Relaxed surfaces of ZrNiSb (F-43m)

Miller indices refer to the conventional cell with roughly a = 6.1 Å. A slab's termination, or an adsorbate's site, needn't be the most stable one. Unless it was free, the lattice is the bulk crystal's, which may come from another functional.

A (111) slab (4 Ni, 4 Sb and 4 Zr atoms), relaxed in r2SCAN with the first 6 atoms held:
12
Lattice="4.3229 0 0 -2.1615 3.7438 0 0 0 27.3537" pbc="T T F"
Sb 2.161 1.248 11.03
Ni 0 0 11.912
Zr 0 2.496 12.794
Sb 0 0 14.559
Ni 0 2.496 15.442
Zr 2.161 1.248 16.324
Sb 0 2.496 7.469
Ni 2.161 1.248 8.457
Zr 0 0 9.21
Sb 0 2.496 18.098
Ni 2.161 1.248 18.984
Zr 0 0 19.711

A (110) slab (7 Ni, 7 Sb and 7 Zr atoms), relaxed in r2SCAN:
21
Lattice="4.3229 0 0 0 6.1135 0 0 0 27.9687" pbc="T T F"
Sb 0 3.072 7.321
Zr 0 0.001 7.561
Ni 2.161 1.505 7.658
Zr 2.161 3.061 9.626
Ni 0 4.593 9.678
Sb 2.161 6.101 9.654
Zr 0 0.01 11.826
Ni 2.161 1.534 11.816
Sb 0 3.055 11.801
Zr 2.161 3.054 13.984
Ni 0 4.576 13.984
Sb 2.161 6.112 13.984
Zr 0 0.01 16.142
Ni 2.161 1.534 16.153
Sb 0 3.055 16.168
Zr 2.161 3.061 18.343
Ni 0 4.593 18.291
Sb 2.161 6.101 18.315
Ni 2.161 1.505 20.311
Zr 0 0.001 20.407
Sb 0 3.072 20.648

A (331) slab (10 Ni, 10 Sb and 10 Zr atoms), relaxed in r2SCAN with the first 12 atoms held:
30
Lattice="4.3229 0 0 2.1615 9.4216 0 0 0 28.3241" pbc="T T F"
Sb 4.323 3.967 11.708
Ni 2.161 2.479 12.058
Zr 4.323 0.992 12.409
Sb 2.161 7.438 13.11
Ni 4.323 5.95 13.461
Zr 2.161 4.463 13.811
Sb 2.161 1.488 14.513
Ni 0 0 14.863
Zr 4.323 7.934 15.214
Sb 4.323 4.959 15.915
Ni 2.161 3.471 16.266
Zr 4.323 1.983 16.616
Sb 4.323 2.947 7.468
Ni 2.161 1.516 8.087
Zr 4.323 0.056 8.267
Sb 2.161 6.519 8.745
Ni 4.323 4.996 9.277
Zr 2.161 3.56 9.584
Sb 2.161 0.485 10.325
Ni 2.161 8.437 10.674
Zr 4.323 6.913 10.967
Sb 2.161 8.413 17.339
Ni 4.323 6.952 17.66
Zr 2.161 5.452 18.032
Sb 2.161 2.407 18.722
Ni 4.323 0.92 19.074
Zr 4.323 8.846 19.435
Ni 2.161 4.402 20.306
Sb 4.323 5.994 20.285
Zr 4.323 3.025 20.612

A (100) slab (10 Ni, 10 Sb and 10 Zr atoms), relaxed in r2SCAN:
30
Lattice="6.1135 0 0 0 6.1135 0 0 0 30.2838" pbc="T T F"
Ni 1.528 4.585 7.985
Sb 3.112 0.055 8.83
Sb 6.058 3.002 8.83
Zr 6.054 0.058 9.174
Zr 3.116 2.999 9.174
Ni 1.528 1.528 10.616
Ni 4.585 4.585 10.619
Zr 3.061 0.003 12.035
Zr 6.109 3.054 12.035
Sb 0.002 0 12.124
Sb 3.055 3.057 12.124
Ni 4.585 1.528 13.642
Ni 1.528 4.585 13.633
Zr 0.001 0 15.142
Sb 3.053 0 15.142
Sb 0.003 3.057 15.142
Zr 3.055 3.057 15.142
Ni 4.585 4.585 16.641
Ni 1.528 1.528 16.651
Sb 0.002 0 18.159
Sb 3.055 3.057 18.159
Zr 6.109 3.06 18.249
Zr 3.061 6.11 18.249
Ni 4.585 1.528 19.665
Ni 1.528 4.585 19.667
Zr 3.116 3.115 21.11
Zr 6.054 6.056 21.11
Sb 6.058 3.111 21.453
Sb 3.112 6.059 21.453
Ni 1.528 1.528 22.298
